Relaxed structures from a DFT study of the aqueous cleavage of the W-O bond of WO2(OH)-OWO2OH (a cluster model of WO3) by two HF; 3 further explicit waters, its parts already together

They can include metastable forms and fragments. Learned potentials proposed many of the starting structures.

The reactants' complex (2 F, 10 H, 10 O and 2 W atoms, singlet), relaxed in B3LYP-D4 in a continuum of water:
24
pbc="F F F"
O 0.684 4.288 -0.165
W 0.379 2.59 -0.053
O -0.596 2.12 -1.412
O 2.008 1.717 -0.107
O -0.571 2.227 1.545
W -1.33 0.785 2.512
O -2.099 1.385 3.939
O -2.572 -0.136 1.51
O -0.056 -0.31 2.979
F -1.69 -1.825 -0.083
F 0.909 -1.192 -3.027
O 2.17 -0.802 -0.755
O -1.192 -0.446 -2.239
O 0.536 -1.957 0.909
H 2.095 0.746 -0.394
H -0.061 -0.861 -2.682
H -1.424 -0.976 -1.426
H -2.257 -0.86 0.842
H 3.071 -1.163 -0.751
H 1.798 -0.972 -1.661
H -0.413 -1.94 0.454
H -1.048 0.478 -1.927
H 1.201 -1.517 0.276
H 0.457 -1.38 1.717

The products' complex (2 F, 10 H, 10 O and 2 W atoms, singlet), relaxed in B3LYP-D4 in a continuum of water:
24
pbc="F F F"
O -1.394 2.962 2.862
W -1.123 1.785 1.632
O 0.244 0.778 2.067
O -0.733 2.518 -0.06
O -2.629 0.718 1.496
W -0.947 -1.68 -1.417
O -1.717 -1.743 -2.96
O -2.156 -0.929 -0.378
O -1.125 -3.513 -0.938
F 2.447 0.783 -1.4
F 0.899 -1.988 -2.043
O 2.774 0.966 0.973
O -0.124 0.301 -1.703
O 0.362 -1.577 0.509
H -0.972 3.422 -0.333
H -1.04 -3.758 -0.001
H -2.519 -0.017 0.783
H 2.597 0.846 -0.379
H 1.898 0.912 1.423
H 3.295 0.224 1.319
H 0.862 0.41 -1.654
H -0.507 1.074 -1.233
H 1.31 -1.722 0.36
H 0.297 -0.774 1.074

An intermediate (2 F, 10 H, 10 O and 2 W atoms, singlet), relaxed in B3LYP-D4 in a continuum of water:
24
pbc="F F F"
O 0.778 -2.32 0.759
W 1.968 -1.142 0.269
O 3.524 -1.904 0.231
O 2.031 0.25 1.51
O 1.557 -0.538 -1.433
W 0.217 -0.002 -2.751
O 1.281 0.74 -3.895
O -0.108 -1.559 -3.429
O 0.366 1.925 -1.495
F -1.4 0.884 -3.294
F -0.206 0.674 2.843
O -1.073 -1.493 2.55
O -1.247 -0.509 -1.049
O -1.312 1.625 0.57
H 1.219 0.482 2.04
H -0.219 1.973 -0.693
H -0.449 -1.915 1.901
H 0.216 2.744 -1.995
H -1.031 -2.024 3.364
H -0.962 1.409 1.463
H -1.39 0.214 -0.379
H -1.015 -1.305 -0.541
H -2.11 2.159 0.702
H -0.633 -0.368 2.752

An intermediate (2 F, 10 H, 10 O and 2 W atoms, singlet), relaxed in B3LYP-D4 in a continuum of water:
24
pbc="F F F"
O 0.793 -2.395 0.896
W -0.724 -1.707 0.453
O -1.399 -1.035 1.917
O -2.042 -3.061 0.217
O -0.283 0.027 -0.337
W 1.651 0.763 -1.484
O 3.021 1.566 -2.157
O 1.259 -0.47 -2.663
O 2.578 -0.273 -0.176
F -1.893 0.926 3.313
F 0.288 2.035 -1.99
O -1.015 2.205 0.99
O -0.431 -2.239 -1.699
O 1.584 2.266 0.252
H -1.921 -3.772 -0.435
H 2.143 -1.023 0.274
H -0.682 0.805 0.152
H -1.72 0.099 2.803
H -1.363 1.983 1.877
H -1.652 2.818 0.59
H 0.197 -1.629 -2.188
H -1.236 -2.308 -2.24
H 0.683 2.398 0.644
H 2.165 2.018 0.99
